Relaxed structures: Cmc21 Cs2Se3(110) on P-3m1 AgScSe2(0001)

1 cell of Cs2Se3(110) on 4 of AgScSe2(0001), with [1-10] along [01-10]; the film is strained by −3.7% and −4.9% in the plane and +3.0% along its normal. The learned potential PET-MAD placed the film on the substrate, for up to three pairs of terminations. DFT then relaxed up to 6 Å on each side of the interface, with the rest of the substrate held and the rest of the film rigid, and the same atoms of each slab alone.

The interface (16 Ag, 16 Cs, 16 Sc and 56 Se atoms), relaxed in r2SCAN+rVV10:
104
Lattice="-5.8276 -3.3646 0 3.8851 -6.7291 0 0 0 67.2" pbc="T T F"
Ag 3.863 -6.73 7.006
Ag 1.921 -3.366 7.006
Se 1.909 -7.864 8.336
Se -1.906 -7.823 8.333
Se -3.848 -4.459 8.333
Se -0.033 -4.499 8.336
Sc 0.041 -6.697 9.838
Sc -1.902 -3.333 9.838
Sc 3.848 -6.746 9.929
Sc 1.905 -3.381 9.929
Se 0.007 -8.966 11.368
Se -1.936 -5.601 11.368
Se 1.942 -5.605 11.439
Se 0 -2.241 11.439
Ag 0 -6.729 13.168
Ag -1.942 -3.365 13.168
Ag 1.942 -3.365 13.168
Ag 0 0 13.168
Se -1.943 -7.851 14.926
Se -3.885 -4.486 14.926
Se 0 -4.486 14.926
Se -1.942 -1.122 14.926
Sc 0 -6.729 16.463
Sc -1.942 -3.365 16.463
Sc 1.942 -3.365 16.463
Sc 0 0 16.463
Se -1.943 -5.608 18.001
Se 1.942 -5.608 18.001
Se -3.885 -2.243 18.001
Se 0 -2.243 18.001
Ag 0 -6.729 19.759
Ag -1.942 -3.365 19.759
Ag 1.942 -3.365 19.759
Ag 0 0 19.759
Se -1.943 -7.851 21.517
Se -3.885 -4.486 21.517
Se 0 -4.486 21.517
Se -1.942 -1.122 21.517
Sc 0 -6.729 23.054
Sc -1.942 -3.365 23.054
Sc 1.942 -3.365 23.054
Sc 0 0 23.054
Se -1.943 -5.608 24.592
Se 1.942 -5.608 24.592
Se -3.885 -2.243 24.592
Se 0 -2.243 24.592
Ag 0 -6.729 26.35
Ag -1.942 -3.365 26.35
Ag 1.942 -3.365 26.35
Ag 0 0 26.35
Se -1.949 -7.806 28.124
Se 1.93 -7.846 28.06
Se -3.875 -4.516 28.122
Se 0.007 -4.481 28.103
Sc 0.039 -6.695 29.632
Sc 3.849 -6.717 29.609
Sc -1.937 -3.354 29.593
Sc 1.945 -3.388 29.701
Se -0.061 -8.995 31.067
Se 0.01 -2.221 31.106
Se 1.987 -5.591 31.171
Se -1.922 -5.575 31.363
Ag 0.119 -6.756 32.707
Ag -1.898 -3.163 32.659
Cs -4.64 -4.628 34.181
Se 1.442 -8.134 34.512
Se -0.489 -8.292 35.986
Cs -0.917 -4.662 36.132
Se -3.409 -7.139 36.726
Se -3.877 -3.151 37.652
Cs 2.358 -7.166 37.827
Se 1.151 -2.907 38.55
Se 0.579 -4.834 39.832
Cs -1.714 -7.561 40.011
Cs -2.546 -3.554 40.963
Se -0.225 -0.816 41.137
Se 1.71 -7.099 42.429
Cs 0.993 -3.5 43.198
Se -1.386 -6.013 43.424
Se -2.003 -1.864 44.282
Cs -1.48 -9.413 44.512
Se -2.596 -5.11 45.273
Se -3.199 -7.015 46.569
Cs 0.335 -6.378 46.748
Cs -0.497 -2.37 47.7
Se -4.003 -2.998 47.874
Se -2.069 -9.281 49.166
Cs -2.786 -5.681 49.935
Se 0.663 -4.83 50.161
Se 0.046 -0.681 51.019
Cs 0.569 -8.23 51.249
Se -0.547 -3.927 52.011
Se -1.15 -5.832 53.307
Cs 2.384 -5.194 53.485
Cs -4.275 -4.552 54.437
Se -1.954 -1.815 54.611
Se -0.055 -8.073 55.858
Cs -0.82 -4.54 56.731
Se -3.166 -7.141 56.831
Se -3.819 -2.858 57.698
Cs 2.568 -7.163 58.068
Se 1.529 -2.789 58.671
Cs -1.357 -7.23 60.157
Se 0.987 -4.537 60.177

The strained slab of Cmc21 Cs2Se3(110) alone (16 Cs and 24 Se atoms), relaxed in r2SCAN+rVV10:
40
Lattice="-5.8276 -3.3646 0 3.8851 -6.7291 0 0 0 40.32" pbc="T T F"
Cs -4.749 -4.705 7.241
Se -2.436 -2.019 7.209
Se -0.335 -8.347 8.714
Cs -0.941 -4.699 9.291
Se -3.415 -7.114 9.694
Se -3.93 -3.102 10.549
Cs 2.351 -7.189 10.647
Se 1.141 -2.894 11.524
Se 0.55 -4.846 12.767
Cs -1.743 -7.573 12.945
Cs -2.575 -3.566 13.897
Se -0.254 -0.829 14.071
Se 1.681 -7.112 15.364
Cs 0.964 -3.513 16.132
Se -1.415 -6.025 16.359
Se -2.032 -1.876 17.216
Cs -1.509 -9.426 17.446
Se -2.625 -5.122 18.207
Se -3.228 -7.028 19.504
Cs 0.306 -6.39 19.682
Cs -0.525 -2.383 20.634
Se -4.032 -3.01 20.808
Se -2.097 -9.293 22.101
Cs -2.814 -5.694 22.869
Se 0.634 -4.842 23.096
Se 0.018 -0.693 23.953
Cs 0.541 -8.243 24.183
Se -0.576 -3.939 24.945
Se -1.179 -5.845 26.241
Cs 2.355 -5.207 26.419
Cs -4.304 -4.564 27.371
Se -1.983 -1.827 27.545
Se -0.084 -8.086 28.792
Cs -0.849 -4.553 29.665
Se -3.194 -7.153 29.765
Se -3.848 -2.87 30.632
Cs 2.539 -7.175 31.003
Se 1.5 -2.802 31.605
Cs -1.386 -7.243 33.091
Se 0.959 -4.55 33.111
